Relaxed structures from a DFT study of C on Si's site next to P on Si's site in SiO2 (P3221)

They can include metastable forms, forms that only their symmetry keeps from distorting, and reference structures, such as a clean host or a free molecule. Many lattices were held, and may come from another functional. Learned potentials proposed many of the starting structures, and made any amorphous part.

A supercell with the defect (1 C, 96 O, 1 P and 46 Si atoms, net moment 1 μB), relaxed in HSE06:
144
Lattice="-12.2981 4.2602 0 -2.4596 -12.7805 0 7.3788 4.2602 10.8321" pbc="T T T"
Si -3.61 -6.264 0.04
Si -11.045 -2.057 0.005
Si -1.209 -2.005 0.037
O -4.652 -10.187 0.638
O -7.113 -5.996 0.624
O -9.584 -1.836 0.641
O -7.209 2.615 0.614
O -12.023 -6.099 0.669
O -2.179 -5.965 0.71
O -4.684 -1.691 0.66
O -12.114 2.481 0.791
O -2.206 -11.08 1.109
O -7.113 -2.527 1.149
O -2.259 -2.529 1.135
O -9.623 1.757 1.126
O -4.714 1.889 1.093
O -9.542 -6.781 1.162
O -4.651 -6.713 1.186
O -12.048 -2.543 1.173
Si -3.647 -10.769 1.757
Si -10.993 -6.553 1.821
Si -6.12 -6.486 1.802
Si -8.559 -2.275 1.806
Si -3.691 -2.256 1.797
Si -6.167 2.115 1.753
Si -1.183 -6.513 1.853
Si -11.033 1.985 1.866
O -1.8 0.632 2.316
O -6.623 -7.878 2.43
O -4.235 -3.64 2.398
O -6.654 0.718 2.397
O -11.495 -7.931 2.482
O -1.75 -7.875 2.492
O 0.8 -3.659 2.54
O -9.05 -3.641 2.496
O -8.461 -1.115 2.923
O -6.078 3.214 2.938
O -3.531 -9.713 2.972
O -10.904 -5.426 2.974
O -6.082 -5.38 2.982
O -1.08 -5.406 3.018
O -3.574 -1.177 2.993
O 1.39 -1.16 3.023
Si -2.632 0.007 3.539
Si -7.539 -8.49 3.609
Si -9.991 -4.279 3.64
Si -5.084 -4.28 3.608
Si -7.522 0.024 3.567
Si -9.969 4.245 3.649
Si -2.648 -8.549 3.653
Si -0.153 -4.277 3.683
O -3.564 1.108 4.244
O -8.375 -7.326 4.336
O -10.96 -3.15 4.261
O -5.941 -3.137 4.346
O -1.096 -3.135 4.33
O -8.467 1.117 4.279
O 1.391 1.123 4.288
O -3.615 -7.476 4.366
O -1.564 -0.554 4.609
O -4.073 -4.935 4.668
O -6.532 -0.612 4.678
O -4.14 3.604 4.724
O -1.671 -9.164 4.78
O -9.054 -4.863 4.818
O 0.77 -4.909 4.84
O -9.027 3.632 4.804
Si -3.615 -6.264 5.444
Si 1.296 -6.307 5.439
Si -6.03 -1.948 5.421
Si -1.111 -1.894 5.355
Si -8.521 2.242 5.433
Si -3.615 2.241 5.388
Si 1.307 2.248 5.441
Si -8.489 -6.212 5.498
O -2.123 -6.054 6.02
O -9.524 -1.824 6.032
O 0.332 -1.682 6.023
O -4.549 -1.589 6.042
O -2.152 2.484 6.014
O -7.061 2.476 6.061
O 2.759 2.505 6.084
O -7.08 -5.906 6.218
O 0.313 -6.81 6.616
O 2.764 -2.503 6.593
O -7.031 -2.379 6.6
O -2.173 -2.179 6.551
O -4.598 1.756 6.571
O 0.294 1.753 6.6
O -7.067 6.032 6.611
O -4.605 -6.618 6.663
P -3.618 -2.24 7.141
Si -1.16 -6.54 7.217
Si -8.511 -2.231 7.218
Si 1.299 -2.228 7.198
Si -6.045 2.026 7.227
Si -1.178 2.003 7.206
Si 3.774 2.025 7.242
Si -6.027 -6.358 7.368
O -4.01 -3.579 7.538
O 0.708 -3.598 7.792
O -1.712 -7.905 7.869
O -8.995 -3.603 7.911
O -1.725 0.628 7.851
O 3.255 0.647 7.89
O -6.558 0.67 7.919
O -4.045 5.008 7.991
O 3.788 -5.32 8.326
O -3.596 -1.162 8.287
O -5.951 3.202 8.321
O -1.091 -5.412 8.366
O 1.37 -1.123 8.368
O -1.142 3.129 8.359
O 3.849 3.167 8.379
O -6.002 -5.229 8.515
Si 2.332 -8.488 9.042
Si -0.175 -4.244 8.978
Si -7.493 -0.031 9.031
Si -2.661 -0.019 8.989
Si 2.316 0 9.028
Si -5.033 4.303 9.049
Si -0.206 4.265 9.016
O 1.39 -7.355 9.69
C -5.602 -4.644 9.66
O -5.936 -3.331 9.677
O -1.111 -3.128 9.654
O -3.62 1.083 9.665
O 1.382 1.131 9.689
O -5.999 5.405 9.71
O -1.135 5.404 9.664
O 3.918 -3.188 9.792
O -4.323 -4.882 10.086
O 0.817 -4.824 10.106
O -6.536 -0.822 10.054
O -1.748 -0.662 10.146
O 3.256 -0.659 10.156
O -4.157 3.598 10.207
O 0.711 3.625 10.177
O 5.698 3.644 10.208
Si 1.284 -6.194 10.805
Si -6.055 -2.162 10.798
Si -1.187 -2.017 10.814
Si 1.261 2.264 10.828
Si -1.269 6.55 10.788
